Relaxed point defects in Al2Mo3O12 (Pbcn)

Each is one defect in a periodic cell, named by the atoms that it adds and removes. Nearby atoms may have rearranged, and its site needn't be the most stable one. Unless it was free, the lattice is the bulk crystal's, which may come from another functional.

Bi in place of one Mo atom (Al8BiMo11O48, charge -1), loosely relaxed in r2SCAN:
68
Lattice="0 9.0476 0 0 0 9.1303 12.541 0 0" pbc="T T T"
O 9.461 1.595 0.112
Al 1.476 2.225 0.346
Al 4.776 6.791 0.349
O 6.503 6.09 0.697
O 12.243 1.682 0.786
O 8.113 3.764 0.823
O 10.844 8.229 0.823
Mo 8.129 5.514 1.037
O 11.255 5.537 1.017
Mo 10.712 0.898 1.148
O 7.075 1.313 1.133
O 5.154 8.262 1.494
O 1.513 3.562 1.58
O 2.178 1.053 1.711
O 4.111 5.859 1.834
Mo 6.301 0.267 2.308
Bi 12.525 4.658 2.265
O 8.458 5.894 2.728
O 10.357 1.065 2.865
O 11.047 3.596 3.087
O 7.516 8.314 3.092
O 1.025 5.997 3.293
Mo 1.853 0.966 3.446
O 5.458 1.23 3.508
Mo 4.482 5.502 3.515
O 4.591 3.757 3.724
O 0.275 1.646 3.812
O 6.053 6.204 3.879
O 1.867 8.328 3.891
Al 11.043 2.215 4.235
Al 7.81 6.811 4.235
O 3.067 1.765 4.455
O 3.309 6.193 4.622
O 9.286 2.732 4.709
O 9.488 7.433 4.686
Al 4.772 2.292 4.89
Al 1.517 6.743 4.858
O 12.301 7.376 5.216
O 6.53 2.881 5.284
O 8.08 5.304 5.335
O 10.882 0.801 5.439
O 11.738 3.233 5.668
Mo 8.097 3.57 5.668
O 7.084 7.838 5.661
Mo 10.782 8.114 5.668
O 1.178 5.251 5.981
O 5.049 0.809 6.091
O 4.162 3.329 6.332
O 2.089 7.696 6.424
Mo 12.52 4.277 6.834
Mo 6.261 8.825 6.858
O 8.427 3.294 7.379
O 10.528 7.849 7.384
O 11.286 5.339 7.5
O 7.43 0.823 7.661
O 5.489 7.775 8.035
O 0.774 3.331 8.094
Mo 4.446 3.576 8.053
Mo 1.772 8.062 8.11
O 1.545 0.757 8.275
O 4.402 5.31 8.381
O 6.032 2.945 8.471
O 0.318 7.193 8.592
Al 7.794 2.294 8.838
Al 11.024 6.718 8.82
O 3.234 2.702 8.965
O 9.171 6.334 9.01
O 3.112 7.513 9.104

Bi in place of one Mo atom (Al8BiMo11O48, charge +1), loosely relaxed in r2SCAN:
68
Lattice="0 9.0476 0 0 0 9.1303 12.541 0 0" pbc="T T T"
Al 1.551 2.074 0.097
O 9.556 5.964 0.117
O 9.48 1.797 0.268
Al 4.884 6.74 0.277
O 12.368 1.675 0.617
O 6.737 6.38 0.632
O 10.776 8.378 0.621
O 7.803 3.747 0.843
Mo 8.152 5.447 1.046
Mo 10.795 1.005 1.131
O 7.11 1.074 1.101
O 11.791 5.974 1.408
O 4.982 8.183 1.529
O 4.367 5.6 1.671
O 2.095 1.524 1.794
O 0.645 6.272 1.854
Mo 6.21 0.156 2.296
O 10.989 3.337 2.821
O 8.568 5.785 2.761
O 10.561 0.849 2.883
O 0.729 5.692 3.202
O 7.326 8.156 3.171
O 5.442 1.267 3.413
Bi 11.012 5.26 3.408
Mo 4.494 5.384 3.416
Mo 1.79 1.016 3.47
O 1.624 8.309 3.598
O 4.364 3.675 3.768
O 6.086 5.944 3.928
O 0.305 1.755 4.017
Al 10.984 2.141 4.194
O 3.207 6.253 4.254
Al 7.768 6.725 4.293
O 3.071 1.529 4.551
O 9.46 7.508 4.618
O 9.198 2.543 4.727
Al 1.483 6.784 4.666
Al 4.758 2.222 4.888
O 12.215 7.293 5.107
O 6.452 3.006 5.237
O 8.312 5.217 5.289
O 11.495 3.53 5.514
O 10.948 0.817 5.56
Mo 8.069 3.498 5.676
Mo 10.747 8.12 5.659
O 1.177 5.224 5.784
O 7.11 7.623 5.78
O 5.235 0.763 5.98
O 2.087 7.673 6.232
O 4.101 3.162 6.408
Mo 0.051 4.24 6.731
Mo 6.356 8.785 6.863
O 10.466 7.619 7.312
O 8.292 3.266 7.415
O 7.599 0.739 7.624
O 0.861 3.063 7.768
O 11.667 5.294 7.775
Mo 1.93 7.969 7.961
Mo 4.459 3.543 8.083
O 5.447 7.907 8.075
O 4.848 5.255 8.224
O 2.073 0.662 8.255
O 5.883 2.61 8.522
O 0.347 7.449 8.491
Al 7.73 2.187 8.863
Al 11.182 6.787 8.861
O 3.122 7.115 8.916
O 3.062 3.116 9.104

Bi in place of one Mo atom (Al8BiMo11O48, charge +3, atomic moments summing to 1.7 μB), loosely relaxed in r2SCAN:
68
Lattice="0 9.0476 0 0 0 9.1303 12.541 0 0" pbc="T T T"
O 3.235 2.874 0.035
O 3.03 7.254 0.124
O 9.432 1.779 0.177
Al 1.506 2.343 0.221
Al 4.83 6.766 0.366
O 12.262 1.725 0.566
O 6.581 6.266 0.698
O 10.759 8.345 0.715
O 7.976 3.803 0.854
Mo 10.721 1.024 1.05
Mo 8.123 5.538 1.086
O 6.998 1.29 1.18
O 1.114 3.898 1.217
O 11.591 5.867 1.331
O 5.012 8.26 1.538
O 4.23 5.697 1.851
O 1.919 1.356 2.012
Mo 6.163 0.268 2.346
Mo 0.073 4.815 2.27
Bi 0.689 8.312 2.654
O 10.686 1.222 2.836
O 8.519 5.897 2.771
O 1.536 2.042 3.139
O 7.34 8.276 3.147
O 11.636 3.681 3.192
O 1.068 5.982 3.251
Mo 4.54 5.333 3.534
O 5.317 1.251 3.553
O 4.352 3.598 3.796
O 0.721 1.286 3.903
O 6.135 5.919 3.942
O 2.372 8.185 3.955
Al 10.881 2.363 4.289
Al 7.78 6.826 4.262
O 9.227 2.897 4.552
O 3.362 6.113 4.622
O 9.533 7.587 4.587
O 12.46 7.695 4.703
Al 4.968 2.327 4.994
Al 1.726 6.732 5.016
O 6.531 3.147 5.304
O 10.866 0.889 5.43
O 8.267 5.438 5.459
Mo 10.859 8.193 5.512
O 11.61 3.295 5.694
Mo 8.141 3.708 5.702
O 7.088 7.786 5.727
O 1.016 5.351 5.928
O 5.134 0.848 6.081
O 4.019 3.19 6.362
O 2.076 7.728 6.504
Mo 12.535 4.236 6.843
Mo 6.275 8.814 6.902
O 10.772 7.653 7.167
O 8.435 3.287 7.377
O 7.464 0.781 7.719
O 0.979 3.142 7.79
O 11.478 5.178 7.874
Mo 4.419 3.574 8.056
O 5.369 7.843 8.055
Mo 1.852 8.025 8.229
O 4.516 5.308 8.317
O 5.983 2.891 8.416
O 1.863 0.692 8.619
O 0.313 7.344 8.741
Al 11.039 6.753 8.83
Al 7.683 2.299 8.868
O 9.336 6.21 9.107

Bi in place of one Mo atom (Al8BiMo11O48, atomic moments summing to 0.8 μB), loosely relaxed in r2SCAN:
68
Lattice="0 9.0476 0 0 0 9.1303 12.541 0 0" pbc="T T T"
O 3.037 7.252 0.022
O 9.497 6.027 0.168
O 9.475 1.858 0.343
Al 1.486 2.321 0.345
Al 4.834 6.791 0.323
O 6.679 6.392 0.617
O 10.641 8.427 0.571
O 12.365 1.517 0.71
O 7.779 3.778 0.867
O 7.065 1.132 1.112
Mo 8.103 5.485 1.105
Mo 10.757 1.017 1.232
O 1.183 3.781 1.297
O 11.842 6.146 1.323
O 4.977 8.213 1.591
O 4.357 5.643 1.732
O 2.239 1.314 1.873
O 0.17 6.981 1.942
Mo 6.208 0.198 2.326
O 10.958 3.082 2.638
Bi 12.532 4.43 2.77
O 8.332 5.784 2.825
O 10.547 0.673 2.987
O 7.327 8.21 3.202
Mo 1.845 0.986 3.543
O 5.444 1.291 3.461
Mo 4.412 5.411 3.466
O 4.427 3.688 3.747
O 1.664 8.296 3.829
O 0.352 1.857 3.935
O 5.914 6.096 4.076
Al 10.955 2.077 4.181
O 2.956 6.112 4.227
Al 7.727 6.746 4.32
O 3.1 1.583 4.612
O 9.444 7.477 4.572
O 9.244 2.586 4.718
Al 4.796 2.262 4.92
Al 1.559 6.915 5.061
O 12.275 7.193 5.095
O 6.508 2.981 5.266
O 8.195 5.263 5.372
O 11.002 0.74 5.526
O 11.587 3.472 5.504
Mo 10.768 8.038 5.559
Mo 8.115 3.527 5.69
O 7.114 7.69 5.816
O 5.228 0.814 6.04
O 1.212 5.302 5.979
O 4.128 3.277 6.35
O 2.265 7.828 6.425
Mo 0.007 4.255 6.783
Mo 6.343 8.823 6.917
O 10.393 7.583 7.208
O 8.39 3.265 7.414
O 7.59 0.761 7.685
O 0.814 3.077 7.793
O 11.556 5.272 7.826
Mo 4.495 3.592 8.046
O 5.387 7.951 8.106
Mo 1.879 8.108 8.146
O 4.697 5.339 8.272
O 1.94 0.775 8.446
O 5.979 2.738 8.441
O 0.25 7.518 8.388
Al 11.064 6.867 8.792
Al 7.768 2.246 8.894
O 3.212 2.956 9.041

Bi in place of one Mo atom (Al8BiMo11O48, charge +2, atomic moments summing to 0.9 μB), loosely relaxed in r2SCAN:
68
Lattice="0 9.0476 0 0 0 9.1303 12.541 0 0" pbc="T T T"
Al 1.553 2.077 0.094
O 9.61 5.934 0.086
O 9.477 1.765 0.258
Al 4.9 6.738 0.281
O 12.364 1.689 0.612
O 6.773 6.391 0.585
O 10.802 8.33 0.624
O 7.823 3.753 0.826
Mo 8.179 5.451 0.999
Mo 10.799 0.973 1.102
O 7.109 1.071 1.103
O 11.834 5.948 1.434
O 4.994 8.164 1.545
O 4.428 5.574 1.676
O 2.106 1.527 1.796
O 0.474 6.411 1.987
Mo 6.205 0.164 2.305
O 8.599 5.82 2.723
O 10.613 0.839 2.862
O 10.787 3.354 2.862
O 0.683 5.756 3.166
O 7.316 8.172 3.202
O 5.429 1.294 3.398
Mo 4.516 5.39 3.425
Mo 1.782 1.056 3.477
Bi 10.763 5.212 3.585
O 1.58 8.346 3.647
O 4.354 3.692 3.794
O 0.306 1.865 3.978
O 6.112 5.928 3.96
Al 10.974 2.119 4.181
O 3.195 6.276 4.209
Al 7.767 6.737 4.296
O 3.062 1.549 4.557
O 9.48 7.536 4.597
O 9.178 2.411 4.784
Al 1.546 6.846 4.757
Al 4.764 2.22 4.893
O 12.246 7.261 5.136
O 6.46 3.03 5.233
O 8.475 5.158 5.169
O 11.028 0.817 5.542
O 11.453 3.618 5.456
Mo 10.777 8.129 5.635
Mo 8.091 3.463 5.667
O 1.222 5.22 5.782
O 7.139 7.56 5.825
O 5.263 0.738 5.942
O 2.163 7.682 6.28
O 4.111 3.144 6.419
Mo 0.067 4.242 6.699
Mo 6.354 8.76 6.859
O 10.446 7.637 7.282
O 8.287 3.271 7.413
O 7.577 0.736 7.623
O 0.837 3.021 7.705
O 11.721 5.297 7.779
Mo 1.962 7.969 8.009
Mo 4.448 3.547 8.092
O 5.41 7.914 8.068
O 4.84 5.26 8.222
O 2.1 0.66 8.291
O 5.87 2.618 8.545
O 0.358 7.451 8.491
Al 11.175 6.813 8.77
Al 7.715 2.176 8.861
O 3.113 7.102 8.996
O 3.019 3.151 9.093
